Relaxed surfaces of Mg2PbN (R-3m)

Miller indices refer to the conventional cell with roughly a = 3.3 Å, c = 22.7 Å. A slab's termination, or an adsorbate's site, needn't be the most stable one. Unless it was free, the lattice is the bulk crystal's, which may come from another functional.

A (0001) slab (4 Mg, 2 N and 2 Pb atoms), relaxed in r2SCAN with the first 3 atoms held:
8
Lattice="3.2759 0 0 -1.6379 2.837 0 0 0 26.7518" pbc="T T F"
N 1.638 0.946 10.984
Mg 0 0 11.994
Pb 0 1.891 14.758
Pb 0 0 7.08
Mg 0 1.891 9.98
Mg 1.638 0.946 17.366
N 0 0 18.527
Mg 0 1.891 19.398

A (10-14) slab (12 Mg, 6 N and 6 Pb atoms), relaxed in r2SCAN:
24
Lattice="3.2759 0 0 0 8.4426 0 0 0 27.8873" pbc="T T F"
Pb 1.638 2.977 7.163
Mg 0 5.953 7.367
N 1.638 7.163 7.729
Mg 0 0.065 8.021
Mg 1.638 7.149 9.833
Pb 0 4.058 9.884
N 0 0.045 10.169
Mg 1.638 1.358 10.568
Mg 0 8.396 12.308
Pb 1.638 5.479 12.635
N 1.638 1.28 12.69
Mg 0 2.609 13.072
Mg 1.638 1.204 14.815
N 0 2.534 15.197
Pb 0 6.777 15.252
Mg 1.638 3.86 15.579
Mg 0 2.455 17.319
N 1.638 3.768 17.718
Pb 1.638 8.198 18.003
Mg 0 5.107 18.054
Mg 1.638 3.748 19.866
N 0 5.093 20.158
Mg 1.638 6.303 20.52
Pb 0 0.836 20.725

A (10-17) slab (28 Mg, 14 N and 14 Pb atoms), relaxed in r2SCAN:
56
Lattice="3.2759 0 0 0 20.0788 0 0 0 29.3504" pbc="T T F"
Pb 0 8.329 6.885
Mg 1.638 3.154 8.417
N 0 4.416 8.449
Mg 1.638 5.792 8.376
Mg 0 13.143 8.465
N 1.638 14.468 8.48
Mg 0 15.734 8.507
Pb 0 0.186 8.849
Pb 1.638 10.316 8.876
N 1.638 6.365 10.436
Mg 0 4.979 10.478
Mg 0 7.73 10.459
N 0 16.409 10.463
Mg 1.638 17.775 10.531
Mg 1.638 14.977 10.573
Pb 1.638 1.876 11.215
Pb 0 12.146 11.46
Mg 1.638 6.831 12.515
N 0 8.217 12.531
Mg 1.638 9.597 12.608
Mg 0 16.84 12.586
N 1.638 18.219 12.583
Mg 0 19.6 12.627
Pb 0 4.005 13.501
Pb 1.638 14.139 13.643
Mg 0 8.657 14.633
N 0 0 14.675
Mg 1.638 1.388 14.686
N 1.638 10.039 14.675
Mg 0 11.422 14.717
Mg 1.638 18.69 14.664
Pb 1.638 5.94 15.708
Pb 0 16.074 15.849
Mg 0 0.478 16.723
Mg 1.638 10.482 16.742
N 1.638 1.86 16.768
Mg 0 3.239 16.764
N 0 11.862 16.819
Mg 1.638 13.247 16.835
Pb 0 7.933 17.891
Pb 1.638 18.203 18.135
Mg 1.638 2.304 18.819
Mg 1.638 5.101 18.777
N 0 3.67 18.888
Mg 0 12.349 18.891
N 1.638 13.714 18.915
Mg 0 15.1 18.873
Pb 1.638 9.763 20.474
Pb 0 19.893 20.501
Mg 0 4.345 20.844
N 1.638 5.61 20.871
Mg 0 6.936 20.885
N 0 15.663 20.901
Mg 1.638 16.924 20.933
Mg 1.638 14.287 20.974
Pb 0 11.75 22.465

A (1 0 -1 10) slab (14 Mg, 7 N and 7 Pb atoms), relaxed in r2SCAN:
28
Lattice="3.2759 0 0 0 12.0995 0 0 0 25.4376" pbc="T T F"
Pb 0 2.285 6.954
Mg 0 9.918 7.439
N 1.638 8.669 7.649
Mg 0 7.364 7.878
Pb 1.638 4.567 8.659
Mg 1.638 0.201 9.019
N 0 10.939 9.241
Mg 1.638 9.562 9.611
Mg 0 2.433 10.729
N 1.638 1.076 10.925
Pb 0 6.865 10.956
Mg 0 11.803 11.209
Mg 1.638 4.603 12.545
N 0 3.23 12.719
Pb 1.638 9.28 12.719
Mg 1.638 1.857 12.893
Mg 0 6.757 14.228
N 1.638 5.384 14.513
Pb 0 11.695 14.482
Mg 0 4.027 14.709
Mg 1.638 8.998 15.827
N 0 7.62 16.197
Mg 1.638 6.259 16.419
Pb 1.638 1.893 16.779
Mg 0 11.196 17.56
N 1.638 9.891 17.789
Mg 0 8.641 17.999
Pb 0 4.175 18.483
